Relaxed structures: HgInPSe

In HgInPSe, every Se atom was replaced by S or Te. Each began in the structure of HgInPSe, and the atoms and the lattice relaxed within its symmetry.

HgInPSe (R3m), relaxed in r2SCAN (VASP):
{"group": "R3m", "cell": {"a": 4.237, "c": 21.168}, "sites": [["Hg", "3a", 0, 0, 0.9996], ["In", "3a", 0, 0, 0.513], ["P", "3a", 0, 0, 0.8825], ["Se", "3a", 0, 0, 0.3888]]}

HgInPSe (R3m), relaxed in PBEsol (VASP):
{"group": "R3m", "cell": {"a": 4.218, "c": 21.002}, "sites": [["Hg", "3a", 0, 0, 0.9996], ["In", "3a", 0, 0, 0.487], ["P", "3a", 0, 0, 0.1173], ["Se", "3a", 0, 0, 0.6122]]}

HgInPSe (R3m), relaxed in SOGGA (VASP):
{"group": "R3m", "cell": {"a": 4.2, "c": 20.922}, "sites": [["Hg", "3a", 0, 0, 0.0004], ["In", "3a", 0, 0, 0.513], ["P", "3a", 0, 0, 0.8827], ["Se", "3a", 0, 0, 0.3877]]}

HgInPS (R3m), relaxed in PBEsol (VASP):
{"group": "R3m", "cell": {"a": 4.154, "c": 20.402}, "sites": [["Hg", "3a", 0, 0, 0.9963], ["In", "3a", 0, 0, 0.4898], ["P", "3a", 0, 0, 0.1174], ["S", "3a", 0, 0, 0.6126]]}

HgInPTe (R3m), relaxed in PBEsol (VASP):
{"group": "R3m", "cell": {"a": 4.324, "c": 21.907}, "sites": [["Hg", "3a", 0, 0, 0.996], ["In", "3a", 0, 0, 0.5171], ["P", "3a", 0, 0, 0.883], ["Te", "3a", 0, 0, 0.3879]]}

HgInPTe (R3m), relaxed in SOGGA (VASP):
{"group": "R3m", "cell": {"a": 4.304, "c": 21.818}, "sites": [["Hg", "3a", 0, 0, 0.0041], ["In", "3a", 0, 0, 0.4828], ["P", "3a", 0, 0, 0.117], ["Te", "3a", 0, 0, 0.6121]]}

HgInPS (R3m), held on the lattice of HgInPSe, relaxed in r2SCAN (VASP):
{"group": "R3m", "cell": {"a": 4.238, "c": 21.166}, "sites": [["Hg", "3a", 0, 0, 0.0018], ["In", "3a", 0, 0, 0.5098], ["P", "3a", 0, 0, 0.8828], ["S", "3a", 0, 0, 0.3895]]}

HgInPS (R3m), held on the lattice of HgInPSe, relaxed in PBEsol (VASP):
{"group": "R3m", "cell": {"a": 4.219, "c": 21.001}, "sites": [["Hg", "3a", 0, 0, 0.9971], ["In", "3a", 0, 0, 0.4903], ["P", "3a", 0, 0, 0.1169], ["S", "3a", 0, 0, 0.6118]]}
